Relaxed point defects in Bi3NiGe2Sb3O18 (P321)

Each is one defect in a periodic cell, named by the atoms that it adds and removes. Nearby atoms may have rearranged, and its site needn't be the most stable one. Unless it was free, the lattice is the bulk crystal's, which may come from another functional.

O in place of one Sb atom (Bi9Ge6Ni3O55Sb8, charge -1), loosely relaxed in r2SCAN:
81
Lattice="8.8612 0 -5.0072 -4.4306 7.674 -5.0072 4.4306 7.674 5.0072" pbc="T T T"
O 4.396 9.182 -8.497
Ni 4.435 7.624 -7.458
O 7.437 6.014 -6.607
O 5.977 8.09 -6.472
O 5.856 3.189 -6.403
O 4.32 6.063 -6.405
O 3.212 8.512 -6.415
O -0.157 8.651 -6.442
O 4.36 11.225 -6.426
O 7.583 11.25 -6.387
Bi 5.906 5.063 -4.951
Bi 6.023 10.289 -4.991
Bi 1.346 7.638 -4.893
O -0.164 6.584 -3.854
O 3.177 11.832 -3.658
O 5.921 12.108 -3.67
O 4.325 4.132 -3.568
O 7.617 4.137 -3.562
O 1.491 4.415 -3.62
O 8.625 6.665 -3.624
O 3.14 6.793 -3.578
O 5.805 6.979 -3.566
O 4.332 9.221 -3.575
O -1.348 9.469 -3.638
O 8.734 11.772 -3.577
O 7.623 14.465 -3.557
O 5.898 1.889 -3.544
O 7.559 9.331 -3.532
O 1.384 9.546 -3.528
O -2.911 6.98 -3.378
Ge -0.031 5.211 -2.707
Ge 4.443 12.769 -2.579
Sb 7.449 2.504 -2.451
Ge 4.462 2.558 -2.481
Sb 2.952 5.143 -2.502
Ge 8.875 5.122 -2.509
Sb 7.335 7.646 -2.496
Ni 4.415 7.672 -2.508
Ge -0.119 10.136 -2.491
Sb 2.965 10.199 -2.538
Ge 8.873 10.216 -2.484
Sb 7.425 12.789 -2.505
O -1.981 7.417 -2.384
O 1.365 5.863 -1.561
O -0.277 3.78 -1.477
O 4.327 11.211 -1.503
O 5.853 13.431 -1.517
O 3.135 13.639 -1.521
O 1.469 0.659 -1.383
O 5.907 3.183 -1.391
O 3.195 3.507 -1.41
O 10.284 5.839 -1.439
O 7.566 5.995 -1.435
O 4.298 6.122 -1.439
O 5.819 8.326 -1.436
O 3.13 8.558 -1.446
O 8.689 8.635 -1.41
O 12.052 8.611 -1.393
O 1.499 10.953 -1.429
O 7.582 11.144 -1.414
O -0.101 13.838 -1.404
O -0.146 8.805 -1.265
Bi 1.33 7.763 -0.148
Bi 1.562 12.706 -0.117
Bi 5.86 5.128 0.027
Bi 10.368 7.706 -0.028
Bi 5.891 10.212 0.009
Bi 1.58 2.533 0.126
O 3.169 11.79 1.255
O 1.472 4.53 1.426
O 8.7 6.68 1.376
O 5.83 7.018 1.447
O 7.602 9.342 1.424
O 4.336 4.17 1.487
O 3.172 6.882 1.482
O 4.382 9.275 1.517
O 1.434 9.554 1.47
Sb 2.995 5.213 2.497
Ni 4.459 7.709 2.55
Sb 7.368 7.678 2.49
Sb 2.977 10.253 2.507

O in place of one Sb atom (Bi9Ge6Ni3O55Sb8, charge -3), loosely relaxed in r2SCAN:
81
Lattice="8.8612 0 -5.0072 -4.4306 7.674 -5.0072 4.4306 7.674 5.0072" pbc="T T T"
Ni 4.491 7.798 -7.484
O 1.485 5.85 -6.47
O 4.414 6.155 -6.538
O 3.069 8.555 -6.462
O 5.887 3.182 -6.435
O 4.254 11.241 -6.396
O 7.527 11.151 -6.403
O 5.692 8.426 -6.304
Bi 6.064 5.264 -5.207
Bi 5.843 10.091 -5.077
Bi 1.397 7.623 -4.897
O 0.014 6.395 -3.895
O 7.707 14.491 -3.67
O 8.739 1.648 -3.554
O 5.835 1.877 -3.559
O 4.289 4.1 -3.556
O 7.563 4.191 -3.55
O 8.613 6.674 -3.557
O -2.862 7.43 -3.621
O -1.348 9.285 -3.599
O 8.773 11.788 -3.593
O 3.183 11.856 -3.593
O 5.913 12.243 -3.607
O 1.479 4.296 -3.525
O 3.116 6.788 -3.543
O 5.793 6.995 -3.509
O 4.282 9.221 -3.504
O 7.535 9.327 -3.518
O 1.392 9.583 -3.452
O -1.685 7.879 -3.105
Ge -0.059 5.177 -2.579
Sb 7.457 12.875 -2.554
Sb 7.364 2.54 -2.472
Ge 4.406 2.559 -2.5
Sb 2.962 5.103 -2.513
Ge 8.824 5.119 -2.481
Ni 4.392 7.67 -2.459
Sb 7.315 7.679 -2.455
Sb 2.956 10.246 -2.453
Ge 8.848 10.227 -2.491
Ge 4.49 12.807 -2.534
Ge -0.062 10.128 -2.366
O -0.143 3.482 -1.475
O 1.408 5.751 -1.478
O -1.297 5.903 -1.5
O -0.086 13.732 -1.454
O 3.149 13.667 -1.482
O 4.225 0.987 -1.427
O 5.836 3.199 -1.395
O 3.157 3.478 -1.374
O 10.274 5.8 -1.438
O 7.536 6.015 -1.375
O 4.287 6.097 -1.408
O 5.786 8.333 -1.389
O 12.009 8.492 -1.443
O 3.101 8.577 -1.388
O 8.659 8.67 -1.372
O 1.479 11.033 -1.365
O 7.6 11.217 -1.439
O 4.337 11.255 -1.437
O -0.093 8.766 -1.224
Bi 1.325 7.676 -0.122
Bi 1.387 2.587 -0.048
Bi 5.844 5.077 0.016
Bi 10.394 7.655 0.03
Bi 5.919 10.253 0.023
Bi 1.579 12.811 0.009
O 3.155 11.743 1.338
O 4.22 4.005 1.444
O 1.4 4.485 1.431
O 8.699 6.707 1.406
O 3.172 6.756 1.446
O 5.836 6.958 1.442
O 4.33 9.175 1.433
O 7.548 9.318 1.423
O 1.398 9.492 1.466
Sb 2.954 5.108 2.501
Ni 4.435 7.62 2.5
Sb 7.349 7.668 2.498
Sb 2.963 10.15 2.483
O 5.827 8.33 3.569

O in place of one Sb atom (Bi9Ge6Ni3O55Sb8, charge +2, atomic moments summing to 2.6 μB), loosely relaxed in r2SCAN:
81
Lattice="8.8612 0 -5.0072 -4.4306 7.674 -5.0072 4.4306 7.674 5.0072" pbc="T T T"
O 4.392 9.206 -8.444
O 5.906 6.862 -8.269
Ni 4.452 7.67 -7.34
O 1.429 5.818 -6.476
O 5.879 3.203 -6.423
O 3.071 8.541 -6.372
O -0.128 8.645 -6.381
O 4.341 11.234 -6.414
O 7.579 11.191 -6.415
O 4.293 6.098 -6.312
O 5.658 8.305 -6.163
Bi 1.447 7.657 -4.964
Bi 5.973 10.356 -4.983
Bi 5.865 5.061 -4.94
O -0.073 6.642 -3.808
O 1.511 4.471 -3.658
O 8.674 6.682 -3.651
O 4.324 4.146 -3.552
O 7.614 4.156 -3.566
O 3.153 6.819 -3.606
O 5.816 6.99 -3.589
O 4.352 9.24 -3.62
O -1.394 9.407 -3.579
O 7.562 9.352 -3.589
O 1.41 9.517 -3.617
O 8.733 11.798 -3.566
O 3.163 11.859 -3.635
O 5.904 12.184 -3.61
O 5.88 1.898 -3.539
O 7.692 14.489 -3.513
Ge 0.033 5.142 -2.687
Sb 2.972 10.2 -2.562
Sb 7.416 2.536 -2.45
Ge 4.454 2.564 -2.458
Ge 8.878 5.129 -2.523
Sb 2.962 5.166 -2.494
O -1.812 7.079 -2.545
Ni 4.438 7.694 -2.539
Sb 7.359 7.669 -2.537
Ge -0.092 10.127 -2.539
Ge 8.877 10.236 -2.498
Ge 4.431 12.801 -2.535
Sb 7.436 12.826 -2.478
O -1.479 5.955 -1.724
O -0.153 3.668 -1.491
O 10.294 5.822 -1.468
O 1.377 5.864 -1.523
O 7.57 6.016 -1.464
O 4.317 6.16 -1.462
O 5.834 8.356 -1.471
O 3.146 8.559 -1.478
O 1.454 10.869 -1.465
O 4.321 11.211 -1.49
O 3.124 13.653 -1.465
O 1.415 0.669 -1.379
O 5.885 3.226 -1.392
O 3.159 3.512 -1.403
O 12.021 8.579 -1.432
O -0.107 8.692 -1.384
O 8.703 8.651 -1.441
O 7.589 11.16 -1.413
Bi 1.415 7.747 -0.094
Bi 1.497 12.661 -0.122
Bi 5.891 5.159 0.017
Bi 10.375 7.698 -0.005
Bi 5.908 10.193 -0.017
Bi 1.553 2.517 0.128
O 3.195 11.819 1.285
O 1.459 4.487 1.399
O 8.691 6.701 1.413
O 3.166 6.842 1.411
O 1.439 9.577 1.428
O 4.332 4.137 1.461
O 5.838 7.025 1.452
O 4.358 9.25 1.462
O 7.59 9.348 1.489
Sb 2.985 5.175 2.475
Ni 4.441 7.7 2.515
Sb 7.362 7.676 2.53
Sb 2.99 10.238 2.499
O 4.315 6.144 3.569

O in place of one Sb atom (Bi9Ge6Ni3O55Sb8, charge -2, atomic moments summing to 0.9 μB), loosely relaxed in r2SCAN:
81
Lattice="8.8612 0 -5.0072 -4.4306 7.674 -5.0072 4.4306 7.674 5.0072" pbc="T T T"
Ni 4.473 7.783 -7.507
O 1.478 5.831 -6.48
O 4.416 6.166 -6.533
O 3.1 8.531 -6.481
O 5.908 3.171 -6.434
O 5.694 8.458 -6.361
O -0.216 8.664 -6.417
O 4.264 11.233 -6.401
O 7.529 11.157 -6.375
Bi 6.051 5.224 -5.184
Bi 5.881 10.162 -5.031
Bi 1.382 7.619 -4.899
O -0.09 6.495 -3.856
O 7.703 14.484 -3.663
O 8.72 1.629 -3.573
O 4.271 4.089 -3.555
O 7.568 4.184 -3.557
O 1.457 4.378 -3.58
O 8.618 6.677 -3.552
O 3.116 6.795 -3.56
O -2.833 7.411 -3.584
O 3.183 11.849 -3.608
O 8.781 11.792 -3.588
O 5.924 12.209 -3.618
O 5.83 1.873 -3.549
O 5.799 7.015 -3.537
O -1.361 9.233 -3.527
O 4.285 9.22 -3.534
O 7.538 9.341 -3.516
O 1.385 9.561 -3.444
O -1.754 7.94 -2.914
Ge -0.067 5.195 -2.586
Sb 7.363 2.542 -2.476
Ge 4.401 2.558 -2.494
Sb 2.961 5.114 -2.527
Ge 8.826 5.118 -2.482
Ni 4.396 7.674 -2.48
Sb 7.311 7.679 -2.461
Sb 2.967 10.234 -2.471
Ge 8.863 10.23 -2.489
Ge 4.488 12.795 -2.546
Sb 7.463 12.864 -2.546
Ge -0.031 10.147 -2.329
O -0.119 3.473 -1.49
O 1.4 5.768 -1.5
O -1.306 5.874 -1.478
O 4.342 11.242 -1.453
O -0.084 13.724 -1.457
O 3.158 13.657 -1.485
O 5.839 3.185 -1.386
O 3.133 3.485 -1.384
O 10.272 5.796 -1.433
O 7.523 6.01 -1.382
O 4.293 6.105 -1.43
O 5.783 8.343 -1.404
O 3.106 8.572 -1.404
O 8.661 8.668 -1.379
O 1.495 11.031 -1.367
O 7.616 11.217 -1.43
O -0.091 8.787 -1.189
Bi 1.379 2.587 -0.082
Bi 1.339 7.677 -0.11
Bi 5.843 5.09 0.001
Bi 10.379 7.674 0.01
Bi 5.922 10.254 0.02
Bi 1.591 12.804 -0.007
O 3.17 11.748 1.337
O 1.398 4.478 1.433
O 3.19 6.74 1.438
O 8.706 6.699 1.405
O 5.846 6.95 1.44
O 4.34 9.167 1.426
O 7.546 9.315 1.43
O 4.206 3.971 1.462
O 1.402 9.5 1.457
Sb 2.949 5.107 2.499
Ni 4.442 7.611 2.494
Sb 7.352 7.663 2.497
Sb 2.972 10.14 2.468
O 5.829 8.319 3.573
O 3.152 8.484 3.552

O in place of one Ge atom (Bi9Ge5Ni3O55Sb9, charge +2), loosely relaxed in r2SCAN:
81
Lattice="8.8612 0 -5.0072 -4.4306 7.674 -5.0072 4.4306 7.674 5.0072" pbc="T T T"
O 4.383 9.206 -8.439
Ni 4.429 7.635 -7.447
O 7.534 5.973 -6.451
O 4.321 6.03 -6.425
O 3.085 8.41 -6.395
O 7.38 11.078 -6.372
O 5.831 8.309 -6.326
O 4.337 10.992 -6.084
Bi 5.833 5.139 -5.075
Bi 1.413 7.619 -4.994
Bi 5.885 10.157 -4.955
O 8.593 6.798 -3.795
O 7.972 4.114 -3.64
O 4.295 4.195 -3.573
O 1.437 4.49 -3.582
O -0.208 6.656 -3.581
O 3.097 6.827 -3.574
O 5.763 6.963 -3.573
O -1.335 9.278 -3.568
O 4.299 9.264 -3.644
O 7.499 9.286 -3.619
O 1.348 9.586 -3.614
O 8.718 11.767 -3.635
O 3.075 11.922 -3.603
O 5.856 11.999 -3.615
O 7.599 14.46 -3.555
O 6.019 2.095 -3.54
O -3.049 6.987 -3.516
O 8.928 4.927 -3.083
Sb 2.885 10.253 -2.56
Sb 7.398 12.756 -2.557
Ge 4.508 2.623 -2.526
Ge -0.011 5.088 -2.502
Sb 2.944 5.165 -2.496
Sb -1.514 7.648 -2.47
Sb 7.306 7.55 -2.463
Ni 4.394 7.714 -2.544
Ge -0.087 10.226 -2.501
Ge 8.851 10.198 -2.549
Ge 4.408 12.777 -2.549
Sb 7.495 2.482 -2.282
O 1.471 0.706 -1.491
O 4.322 1.036 -1.474
O 5.79 8.442 -1.518
O 3.095 8.594 -1.508
O 8.694 8.608 -1.53
O 10.278 10.848 -1.454
O 1.356 10.902 -1.451
O 7.583 11.112 -1.464
O 4.228 11.223 -1.47
O 5.865 13.394 -1.498
O 3.178 13.749 -1.468
O 5.934 3.297 -1.387
O -0.13 3.511 -1.44
O 3.176 3.492 -1.431
O 1.398 5.786 -1.41
O 4.263 6.211 -1.434
O -0.179 8.662 -1.412
O 0.009 13.804 -1.429
O 7.375 6.062 -1.258
O 10.432 5.879 -1.122
Bi 1.491 2.427 -0.106
Bi 5.851 5.221 -0.035
Bi 1.494 7.712 -0.022
Bi 10.373 7.71 -0.024
Bi 5.882 10.224 -0.044
Bi 1.545 12.811 -0.016
O 1.322 4.6 1.363
O 8.769 6.673 1.385
O 5.875 7.062 1.392
O 4.315 9.208 1.423
O 7.674 9.364 1.356
O 1.423 9.545 1.397
O 3.175 11.824 1.409
O 4.041 4.13 1.548
O 3.118 6.802 1.511
Sb 7.438 7.711 2.421
Ni 4.468 7.682 2.491
Sb 2.959 10.187 2.492
Sb 2.907 5.231 2.723
O 3.203 8.541 3.581

O in place of one Ge atom (Bi9Ge5Ni3O55Sb9, charge -2), loosely relaxed in r2SCAN:
81
Lattice="8.8612 0 -5.0072 -4.4306 7.674 -5.0072 4.4306 7.674 5.0072" pbc="T T T"
Ni 4.436 7.665 -7.499
O 1.455 5.793 -6.411
O 4.378 6.074 -6.446
O 3.059 8.37 -6.446
O 5.835 8.352 -6.448
O 3.962 10.924 -5.846
Bi 5.929 5.159 -5.047
Bi 1.445 7.674 -4.994
Bi 5.848 10.305 -5.047
O 8.418 6.966 -4.159
O -0.212 6.67 -3.651
O 4.276 4.163 -3.597
O 1.423 4.451 -3.634
O 3.102 6.83 -3.56
O 5.765 6.975 -3.637
O -3.043 7.065 -3.617
O -1.248 9.352 -3.635
O 1.475 9.572 -3.567
O 8.739 11.802 -3.561
O 7.613 14.437 -3.574
O 5.936 2.026 -3.517
O 4.379 9.229 -3.524
O 7.489 9.459 -3.514
O 3.105 11.894 -3.452
O 5.861 12.125 -3.516
O 8.761 1.626 -3.411
O 7.585 4.249 -3.339
Sb 7.39 7.664 -2.717
Ge -0.042 5.094 -2.575
Ge 4.436 2.583 -2.53
Sb 2.931 5.146 -2.527
O 8.426 5.092 -2.527
Sb -1.51 7.704 -2.546
Ni 4.446 7.651 -2.499
Sb 3.005 10.192 -2.464
Ge 8.856 10.21 -2.495
Ge 0.034 10.262 -2.528
Ge 4.436 12.797 -2.458
Sb 7.413 12.797 -2.487
Sb 7.39 2.506 -2.261
O 7.567 5.912 -1.674
O -1.381 5.99 -1.57
O 1.432 0.681 -1.476
O 4.276 0.994 -1.462
O 3.087 3.469 -1.479
O 1.359 5.799 -1.512
O 5.916 8.219 -1.471
O 8.728 8.553 -1.528
O -0.143 8.664 -1.491
O -1.258 11.157 -1.496
O -0.035 13.763 -1.515
O -0.188 3.574 -1.433
O 4.289 6.08 -1.441
O 3.213 8.545 -1.412
O 1.459 10.846 -1.387
O 10.299 10.829 -1.427
O 4.323 11.222 -1.381
O 7.624 11.165 -1.369
O 3.17 13.726 -1.391
O 5.755 3.193 -1.319
O 10.491 5.789 -1.197
Bi 10.408 7.598 -0.078
Bi 1.42 7.628 0.01
Bi 5.921 10.149 -0.028
Bi 1.443 12.824 -0.041
Bi 1.484 2.664 0.067
Bi 5.902 5.06 0.065
O 1.645 4.497 1.186
O 4.386 4.171 1.434
O 8.693 6.651 1.417
O 5.845 7.008 1.407
O 4.342 9.23 1.447
O 7.633 9.313 1.367
O 1.416 9.538 1.425
O 3.143 11.809 1.369
O 3.129 6.842 1.463
Sb 2.887 5.167 2.49
Ni 4.464 7.666 2.491
Sb 7.372 7.68 2.481
Sb 2.966 10.179 2.491
O 3.185 8.532 3.577

O in place of one Ge atom (Bi9Ge5Ni3O55Sb9, charge +1, atomic moments summing to 0.9 μB), loosely relaxed in r2SCAN:
81
Lattice="8.8612 0 -5.0072 -4.4306 7.674 -5.0072 4.4306 7.674 5.0072" pbc="T T T"
O 4.394 9.202 -8.436
Ni 4.432 7.637 -7.445
O 7.531 5.958 -6.477
O 4.327 6.036 -6.423
O 3.09 8.424 -6.402
O 5.84 8.309 -6.324
O 7.398 11.073 -6.344
O 4.336 10.984 -6.057
Bi 5.853 5.14 -5.067
Bi 1.421 7.637 -4.999
Bi 5.888 10.161 -4.95
O 8.508 6.872 -3.88
O 7.988 4.077 -3.637
O 4.294 4.193 -3.578
O 1.439 4.481 -3.606
O -0.208 6.653 -3.595
O 3.089 6.827 -3.584
O 5.749 6.966 -3.586
O -1.332 9.28 -3.559
O 4.303 9.271 -3.647
O 7.459 9.335 -3.604
O 1.35 9.595 -3.611
O 8.719 11.778 -3.628
O 3.076 11.926 -3.592
O 5.859 12.008 -3.608
O 7.597 14.469 -3.552
O 6.016 2.087 -3.539
O -3.046 6.985 -3.513
O 8.956 4.903 -3.05
Ni 4.388 7.715 -2.554
Sb 2.89 10.254 -2.554
Ge 4.514 2.626 -2.529
Ge -0.01 5.076 -2.522
Sb 2.94 5.162 -2.51
Sb 7.302 7.548 -2.491
Sb -1.509 7.643 -2.472
Ge -0.08 10.222 -2.487
Ge 8.842 10.208 -2.548
Ge 4.409 12.782 -2.545
Sb 7.402 12.769 -2.547
Sb 7.509 2.5 -2.302
O 1.469 0.711 -1.481
O 4.32 1.044 -1.47
O -0.136 3.501 -1.455
O 5.787 8.422 -1.52
O 3.1 8.598 -1.523
O 8.679 8.614 -1.541
O 10.279 10.845 -1.462
O 7.588 11.129 -1.45
O 4.237 11.228 -1.468
O 5.865 13.406 -1.496
O 3.181 13.754 -1.458
O 5.943 3.302 -1.396
O 3.183 3.497 -1.435
O 1.39 5.761 -1.431
O 4.254 6.211 -1.445
O -0.175 8.651 -1.41
O 1.364 10.899 -1.437
O 0.009 13.798 -1.418
O 7.373 6.068 -1.273
O 10.445 5.878 -1.105
Bi 1.487 2.45 -0.097
Bi 5.88 10.211 -0.05
Bi 5.854 5.23 -0.047
Bi 1.474 7.67 0.006
Bi 10.365 7.714 -0.021
Bi 1.543 12.816 -0.016
O 1.366 4.569 1.394
O 8.762 6.678 1.392
O 5.874 7.06 1.405
O 4.306 9.194 1.422
O 7.674 9.364 1.359
O 1.404 9.535 1.396
O 3.179 11.806 1.391
O 3.126 6.794 1.528
O 4.056 4.123 1.565
Sb 7.433 7.718 2.433
Ni 4.467 7.674 2.503
Sb 2.95 10.175 2.483
Sb 2.903 5.218 2.726
O 3.195 8.538 3.584

O in place of one Ge atom (Bi9Ge5Ni3O55Sb9, charge -1, atomic moments summing to 0.9 μB), loosely relaxed in r2SCAN:
81
Lattice="8.8612 0 -5.0072 -4.4306 7.674 -5.0072 4.4306 7.674 5.0072" pbc="T T T"
Ni 4.434 7.668 -7.5
O 7.503 5.999 -6.522
O 4.345 6.088 -6.455
O 1.442 5.786 -6.443
O 5.828 8.343 -6.443
O 3.095 8.414 -6.409
O 4.13 11.05 -6.079
Bi 5.857 5.162 -5.086
Bi 1.438 7.658 -4.988
Bi 5.882 10.269 -5.045
O 8.56 6.874 -3.966
O 4.279 4.155 -3.588
O 1.431 4.46 -3.614
O -0.21 6.667 -3.629
O 3.125 6.82 -3.572
O -3.046 7.044 -3.597
O 5.801 6.992 -3.643
O -1.253 9.341 -3.605
O 7.55 9.441 -3.579
O 1.451 9.55 -3.55
O 8.749 11.814 -3.573
O 5.863 12.116 -3.556
O 7.597 14.459 -3.575
O 8.753 1.606 -3.453
O 5.931 2.021 -3.531
O 4.364 9.229 -3.544
O 3.113 11.861 -3.513
O 7.513 4.282 -3.359
Sb 7.39 7.702 -2.694
Ge 4.443 2.581 -2.515
Ge -0.031 5.098 -2.542
O 8.332 5.1 -2.512
Sb 2.943 5.151 -2.516
Sb -1.512 7.691 -2.528
Ni 4.455 7.657 -2.515
Ge 0.016 10.245 -2.492
Sb 2.992 10.185 -2.473
Ge 8.878 10.232 -2.504
Ge 4.428 12.788 -2.496
Sb 7.401 12.801 -2.518
Sb 7.394 2.485 -2.304
O 7.497 5.9 -1.664
O 4.279 0.988 -1.458
O 1.382 5.807 -1.489
O 5.912 8.259 -1.484
O 8.703 8.592 -1.504
O -1.282 11.154 -1.456
O -0.064 13.754 -1.511
O 3.129 3.486 -1.448
O -0.165 3.568 -1.417
O 4.31 6.094 -1.448
O 3.213 8.532 -1.425
O -0.169 8.659 -1.445
O 1.455 10.845 -1.386
O 10.31 10.84 -1.424
O 4.313 11.22 -1.409
O 7.621 11.169 -1.4
O 3.164 13.709 -1.423
O 5.806 3.179 -1.318
O 10.435 5.815 -1.217
Bi 10.408 7.612 -0.083
Bi 1.473 7.65 0.017
Bi 5.922 10.182 -0.012
Bi 1.451 12.831 -0.049
Bi 1.506 2.648 0.069
Bi 5.823 5.059 0.113
O 1.599 4.459 1.227
O 8.684 6.649 1.39
O 3.13 6.813 1.444
O 5.839 6.995 1.404
O 4.347 9.223 1.441
O 7.624 9.325 1.383
O 1.436 9.547 1.435
O 3.153 11.823 1.393
O 4.345 4.15 1.464
Sb 2.847 5.161 2.508
Ni 4.458 7.653 2.485
Sb 7.372 7.675 2.472
Sb 2.987 10.185 2.499
O 5.856 8.33 3.529
O 3.183 8.526 3.566

O in place of one Ge atom (Bi9Ge5Ni3O55Sb9, charge +3, atomic moments summing to 0.9 μB), loosely relaxed in r2SCAN:
81
Lattice="8.8612 0 -5.0072 -4.4306 7.674 -5.0072 4.4306 7.674 5.0072" pbc="T T T"
Ni 4.409 7.663 -7.533
O 7.527 6.013 -6.461
O 4.288 6.075 -6.522
O 3.084 8.45 -6.455
O 7.524 11.151 -6.509
O 5.801 8.302 -6.425
O 4.335 11.032 -6.114
Bi 5.777 5.166 -5.121
Bi 1.464 7.603 -5.03
Bi 5.914 10.149 -5.022
O 8.709 11.72 -3.655
O 5.837 12.061 -3.659
O 7.678 4.23 -3.614
O 1.44 4.52 -3.583
O 8.387 6.403 -3.644
O -0.213 6.676 -3.616
O -3.06 7.008 -3.589
O 4.316 9.203 -3.573
O -1.313 9.341 -3.62
O 1.397 9.553 -3.623
O 3.02 11.936 -3.641
O 7.584 14.452 -3.629
O 8.786 1.606 -3.495
O 5.979 2.073 -3.49
O 4.288 4.172 -3.543
O 3.155 6.807 -3.512
O 7.611 9.133 -3.503
O 5.775 6.933 -3.433
O 8.604 5.15 -3.061
Sb 2.919 10.222 -2.566
Sb 7.386 12.733 -2.593
Ge 4.421 12.798 -2.577
Ge 4.47 2.608 -2.502
Ge -0.017 5.13 -2.509
Sb 2.951 5.144 -2.467
Sb -1.526 7.672 -2.531
Ge -0.017 10.235 -2.533
Ge 8.883 10.161 -2.527
Ni 4.405 7.685 -2.443
Sb 7.501 2.555 -2.297
Sb 7.256 7.565 -2.289
O 1.456 0.677 -1.48
O 4.327 1.028 -1.455
O -0.19 8.674 -1.462
O 1.409 10.873 -1.452
O 7.603 11.098 -1.471
O 4.242 11.236 -1.53
O 5.873 13.389 -1.508
O 3.173 13.725 -1.494
O -0.068 13.771 -1.471
O 3.151 3.474 -1.402
O -0.113 3.551 -1.415
O 1.403 5.824 -1.445
O 5.759 8.439 -1.375
O 8.782 8.528 -1.436
O 3.079 8.58 -1.437
O 10.294 10.849 -1.426
O 5.907 3.363 -1.337
O 10.395 5.929 -1.274
O 4.271 6.14 -1.308
O 7.34 6.067 -1.038
Bi 1.548 7.715 -0.074
Bi 1.489 12.804 -0.052
Bi 1.497 2.56 0.004
Bi 10.43 7.633 -0.038
Bi 5.88 10.296 0.013
Bi 5.825 5.155 0.06
O 1.646 4.461 1.191
O 4.336 4.202 1.43
O 8.782 6.721 1.385
O 5.852 6.969 1.398
O 7.624 9.36 1.38
O 1.463 9.529 1.438
O 3.173 11.84 1.425
O 3.141 6.854 1.453
O 4.351 9.225 1.456
Sb 2.866 5.206 2.536
Ni 4.46 7.662 2.497
Sb 7.421 7.712 2.453
Sb 2.987 10.203 2.513
O 3.208 8.542 3.599

O in place of one Ge atom (Bi9Ge5Ni3O55Sb9, charge -3, atomic moments summing to 0.9 μB), loosely relaxed in r2SCAN:
81
Lattice="8.8612 0 -5.0072 -4.4306 7.674 -5.0072 4.4306 7.674 5.0072" pbc="T T T"
Ni 4.42 7.666 -7.512
O 4.328 6.119 -6.459
O 3.059 8.435 -6.504
O 5.834 8.351 -6.45
O 5.904 3.177 -6.446
O 1.44 5.799 -6.404
O -0.202 8.658 -6.412
O 3.959 10.913 -5.985
Bi 5.789 10.318 -5.094
Bi 1.508 7.69 -5.04
Bi 6.068 5.056 -4.924
O 8.396 6.963 -4.095
O 7.516 3.983 -3.752
O -0.194 6.682 -3.658
O 4.292 4.121 -3.59
O 1.456 4.484 -3.648
O 3.125 6.818 -3.552
O -3.037 7.019 -3.603
O 4.353 9.233 -3.558
O -1.274 9.343 -3.605
O 1.465 9.583 -3.59
O 8.743 11.834 -3.565
O 7.589 14.461 -3.596
O 8.77 1.578 -3.485
O 5.83 1.837 -3.481
O 5.784 6.952 -3.548
O 7.505 9.506 -3.549
O 3.135 11.876 -3.489
O 5.863 12.123 -3.492
Sb 7.371 7.758 -2.695
Ge -0.01 5.106 -2.594
Ge 4.407 2.545 -2.506
Sb 7.383 2.563 -2.455
Sb 2.966 5.14 -2.524
Sb -1.516 7.676 -2.536
Ni 4.441 7.665 -2.481
Ge 0.029 10.23 -2.521
Sb 2.994 10.186 -2.474
Ge 8.877 10.255 -2.507
Ge 4.437 12.793 -2.457
Sb 7.416 12.825 -2.48
O 8.62 5.47 -2.04
O -1.325 5.972 -1.556
O 3.096 3.475 -1.46
O -0.132 3.556 -1.501
O 1.392 5.781 -1.499
O 5.885 8.329 -1.465
O -0.132 8.632 -1.488
O 8.732 8.629 -1.533
O -1.227 11.131 -1.471
O 0.01 13.76 -1.511
O 5.778 3.215 -1.405
O 4.3 6.08 -1.408
O 7.589 6.15 -1.444
O 3.174 8.549 -1.423
O 1.459 10.847 -1.404
O 4.31 11.215 -1.388
O 7.632 11.182 -1.377
O 3.154 13.698 -1.398
O 10.643 5.725 -1.035
Bi 1.391 7.594 0.029
Bi 10.413 7.629 -0.038
Bi 5.927 10.18 -0.026
Bi 1.457 12.816 -0.015
Bi 1.424 2.707 0.112
Bi 5.881 5.024 0.053
O 1.624 4.504 1.28
O 3.174 11.809 1.345
O 4.373 4.149 1.439
O 8.704 6.663 1.442
O 5.845 6.976 1.405
O 4.338 9.21 1.42
O 7.579 9.3 1.399
O 1.424 9.56 1.403
O 3.116 6.82 1.495
Sb 2.923 5.15 2.533
Ni 4.466 7.657 2.489
Sb 7.353 7.662 2.499
Sb 2.98 10.18 2.471
O 5.849 8.346 3.538
O 3.183 8.535 3.565
